Relaxed surfaces of CdTeO4 (Pbcn)

Miller indices refer to the conventional cell with roughly a = 5.1 Å, b = 12.5 Å, c = 5.0 Å. A slab's termination, or an adsorbate's site, needn't be the most stable one. Unless it was free, the lattice is the bulk crystal's, which may come from another functional.

A (110) slab (12 Cd, 48 O and 12 Te atoms), relaxed in r2SCAN:
72
Lattice="5.0097 0 0 0 13.5418 0 0 0 27.4586" pbc="T T F"
O 0.81 4.576 7.197
O 1.694 11.347 7.197
O 2.98 2.885 7.846
O 4.534 9.656 7.846
Cd 1.229 6.611 7.923
Cd 1.276 13.381 7.923
O 0.457 1.871 8.171
O 2.048 8.642 8.171
O 3.278 0.267 8.705
Te 1.395 3.625 8.661
O 4.236 7.038 8.705
Te 1.11 10.395 8.661
Te 3.859 1.936 9.33
Te 3.656 8.707 9.33
O 2.016 5.186 9.481
O 0.489 11.957 9.481
O 4.77 3.661 9.772
O 2.744 10.432 9.772
O 2.223 2.558 10.201
O 0.282 9.329 10.201
Cd 3.831 5.687 10.62
Cd 3.683 12.458 10.62
O 4.552 1.129 10.851
O 2.962 7.9 10.851
O 0.535 6.312 11.876
O 1.969 13.083 11.876
Cd 1.269 1.759 12.171
Cd 1.236 8.529 12.171
O 2.859 4.786 12.544
O 4.656 11.557 12.544
O 0.352 3.765 12.941
O 2.153 10.536 12.941
Te 1.254 5.523 13.392
Te 1.251 12.294 13.392
O 3.065 2.188 13.492
O 4.45 8.959 13.492
O 0.56 0.371 13.966
O 1.945 7.142 13.966
Te 3.756 3.806 14.066
Te 3.759 10.577 14.066
O 4.658 5.564 14.518
O 2.857 12.335 14.518
O 2.151 4.543 14.915
O 0.354 11.314 14.915
Cd 3.773 0.8 15.288
Cd 3.741 7.571 15.288
O 4.474 3.017 15.583
O 3.04 9.788 15.583
O 2.047 1.43 16.607
O 0.458 8.2 16.607
Cd 1.178 3.642 16.839
Cd 1.327 10.413 16.839
O 4.727 0 17.258
O 2.787 6.771 17.258
O 0.24 5.668 17.687
O 2.265 12.439 17.687
O 2.994 4.143 17.978
O 4.521 10.914 17.978
Te 1.354 0.622 18.128
Te 1.151 7.393 18.128
O 0.773 2.291 18.753
Te 3.615 5.705 18.798
O 1.731 9.062 18.753
Te 3.9 12.475 18.798
O 2.962 0.688 19.288
O 4.552 7.458 19.288
Cd 3.781 2.719 19.536
Cd 3.734 9.49 19.536
O 2.029 6.444 19.613
O 0.476 13.215 19.613
O 4.199 4.753 20.261
O 3.315 11.524 20.261

A (100) slab (12 Cd, 48 O and 12 Te atoms), relaxed in r2SCAN:
72
Lattice="5.0097 0 0 0 12.5744 0 0 0 29.2142" pbc="T T F"
O 3.042 0.535 7.24
O 0.863 2.337 7.234
O 3.367 10.237 7.234
O 0.538 12.039 7.24
Te 1.431 0.885 8.243
Te 3.936 11.689 8.243
Cd 1.247 3.916 8.624
Cd 3.752 8.659 8.624
O 4.822 0.579 9.347
O 2.317 11.995 9.347
O 2.039 2.089 9.587
O 4.263 4.102 9.569
O 1.758 8.472 9.569
O 4.544 10.486 9.587
O 2.023 5.727 9.67
O 4.528 6.847 9.67
Cd 3.843 2.015 10.789
Te 3.62 5.356 10.766
Te 1.116 7.218 10.766
Cd 1.338 10.559 10.789
O 0.249 5.711 11.779
O 2.754 6.863 11.779
O 2.952 4.079 11.907
O 0.448 8.495 11.907
O 0.48 2.214 12.279
O 2.985 10.361 12.279
O 2.811 0.546 12.351
O 0.306 12.028 12.351
Cd 1.198 4.14 13.339
Cd 3.703 8.434 13.339
Te 1.2 0.919 13.398
Te 3.705 11.656 13.398
O 4.609 0.548 14.473
O 1.893 2.212 14.527
O 4.398 10.362 14.527
O 2.104 12.026 14.473
O 4.398 4.075 14.687
O 2.104 5.739 14.741
O 4.609 6.836 14.741
O 1.893 8.5 14.687
Te 3.705 5.369 15.816
Te 1.2 7.206 15.816
Cd 3.703 2.147 15.875
Cd 1.198 10.427 15.875
O 2.985 4.074 16.935
O 0.306 5.741 16.864
O 2.811 6.834 16.864
O 0.48 8.501 16.935
O 0.448 2.208 17.307
O 2.952 10.366 17.307
O 2.754 0.576 17.435
O 0.249 11.998 17.435
Te 1.116 0.931 18.448
Cd 1.338 4.272 18.426
Cd 3.843 8.302 18.426
Te 3.62 11.643 18.448
O 4.528 0.56 19.544
O 2.023 12.014 19.544
O 1.758 2.185 19.645
O 4.544 4.199 19.627
O 2.039 8.376 19.627
O 4.263 10.389 19.645
O 2.317 5.708 19.867
O 4.822 6.866 19.867
Cd 3.752 2.371 20.59
Cd 1.247 10.203 20.59
Te 3.936 5.402 20.971
Te 1.431 7.172 20.971
O 3.367 3.95 21.98
O 0.538 5.752 21.974
O 3.042 6.822 21.974
O 0.863 8.624 21.98

A (111) slab (12 Cd, 48 O and 12 Te atoms), relaxed in r2SCAN:
72
Lattice="7.0967 0 0 3.5364 13.0654 0 0 0 24.2143" pbc="T T F"
O 5.833 1.287 7.263
O 3.004 4.958 7.542
O 5.754 5.064 7.497
O 7.668 9.566 7.677
O 4.522 12.632 7.678
O 3.219 7.589 7.952
Te 4.477 6.203 8.157
O 7.966 12.326 8.32
Te 9.908 12.94 8.296
Cd 2.617 0.83 8.473
O 1.269 2.857 8.494
Cd 7.998 7.461 8.481
Cd 6.102 3.077 8.645
O 5.724 7.506 8.695
O 9.931 10.98 8.909
O 3.875 2.676 9.078
Te 2.569 4.007 9.147
Cd 4.382 9.32 9.089
Te 8.018 10.529 9.194
O 8.307 5.45 9.533
O 6.109 10.734 9.736
O 4.018 5.38 9.825
O 6.488 0.71 9.91
O 8.428 8.974 10.162
O 2.367 0.305 10.606
O 6.583 3.869 10.995
O 8.11 11.547 10.969
O 2.23 3.78 11.077
O 4.119 8.632 11.171
Te 7.985 5.238 11.483
O 6.702 6.578 11.508
Te 6.233 11.763 11.465
O 4.339 11.325 11.789
Cd 4.472 6.394 11.897
Cd 9.716 12.95 11.948
O 2.224 6.378 12.059
O 4.92 1.869 12.155
Cd 2.672 1.853 12.317
Cd 8.061 8.362 12.267
O 6.342 9.988 12.425
O 7.539 1.669 12.707
Te 6.257 3.009 12.731
Te 4.448 9.55 12.749
O 6.562 12.681 13.043
O 4.915 4.467 13.137
O 7.658 4.379 13.219
O 9.668 9.765 13.246
O 4.778 7.942 13.608
O 9.35 12.338 14.052
O 7.753 7.537 14.304
O 3.127 2.867 14.389
O 4.572 10.578 14.479
O 5.934 2.797 14.682
Te 9.76 10.784 15.021
Te 4.575 4.24 15.067
O 3.269 5.571 15.137
Cd 6.299 11.993 15.125
O 7.847 10.333 15.305
O 1.42 0.741 15.519
Cd 8.139 5.17 15.569
Cd 6.243 0.786 15.734
O 5.875 5.39 15.72
Cd 4.527 7.417 15.741
Te 7.869 8.373 15.918
O 2.715 8.987 15.894
Te 2.667 2.044 16.057
O 3.926 0.658 16.262
O 6.159 8.68 16.537
O 10.109 11.747 16.537
O 1.39 3.183 16.717
O 4.141 3.289 16.673
O 8.408 6.96 16.952
